Computed properties of TiV2 (Cmmm)

TiV2 was derived from TaNb2 (Cmmm; itself a constructed crystal) by replacing Ta by Ti, then replacing Nb by V.

Method
Our DFT code relaxed the cell in r2SCAN, with our DFT code's soft PAW datasets, plane waves to 500 eV, Gaussian smearing of 0.1 eV. A copy was also relaxed with the hybrid HSE06 (our DFT code) and PBEsol (our DFT code).

Computing times, on virtual CPUs of a shared AMD EPYC server
Method | k-points | One run
r2SCAN (our DFT code) | 9×9×11 | 62 s on 1 CPU
PBEsol (our DFT code) | 9×9×11 | 36 s on 1 CPU
r2SCAN+SOC (our DFT code) | 9×9×11 | 73 s on 2 CPUs
HSE06 (our DFT code) | 7×7×9 | 41 s on 4 CPUs
RPA@r2SCAN (VASP) | n/a | not given
One run is the wall time to compute the 6-atom cell from scratch, at fixed geometry with those k-points, plus any analysis of its bands, orbitals and charges, which differs between methods. The RPA's time for a cell covers about twenty starts of its program, on the primitive cell and several k-meshes, which count as one run.

HSE06 tends to make a metal's bands too wide and its moments too large, so a GGA is often nearer to measurement. The density of states is a broadened average over interpolated bands, and can be 20% or more from the value at the Fermi level itself.

Structure
The crystal is orthorhombic (Cmmm). Its primitive cell in extended XYZ format, in Å:
6
Lattice="2.1714 -6.5692 0 2.1714 6.5692 0 0 0 3.0603" pbc="T T T"
V 0 0 0
V 2.171 0 1.53
V 2.171 -4.655 1.53
V 2.171 4.655 1.53
Ti 2.171 -2.257 0
Ti 2.171 2.257 0

Properties
Property | Method and value
Formation energy (eV/atom) | r2SCAN gives 0.060, HSE06 gives 0.063, PBEsol gives 0.054
Volume per atom (Å³) | r2SCAN gives 14.55, HSE06 gives 14.42, PBEsol gives 14.14
Bulk modulus (GPa) | HSE06 gives 166, PBEsol gives 159
Density of states at E_F (states/eV per atom) | r2SCAN gives 1.36, HSE06 gives 0.88, PBEsol gives 1.49
Shear modulus (GPa) | PBEsol gives 48
Debye temperature from elasticity (K) | PBEsol gives 397

It has no band gap in r2SCAN, and the states at the Fermi level are mainly V d and Ti d. It has none in HSE06 either.

Stability
At 0 K, r2SCAN finds no imaginary vibration at the zone centre, though HSE06 finds it unstable, with imaginary vibration at the zone centre (down to 98i cm⁻¹). In r2SCAN it is unstable against its elements. The RPA's numerical error is about 5 meV per atom in a crystal with a clear gap and 15 in one without, or at times three times that, so it doesn't resolve smaller differences. In RPA@r2SCAN (VASP), at the r2SCAN geometry, this crystal's formation energy from the elements is 0.058 eV/atom.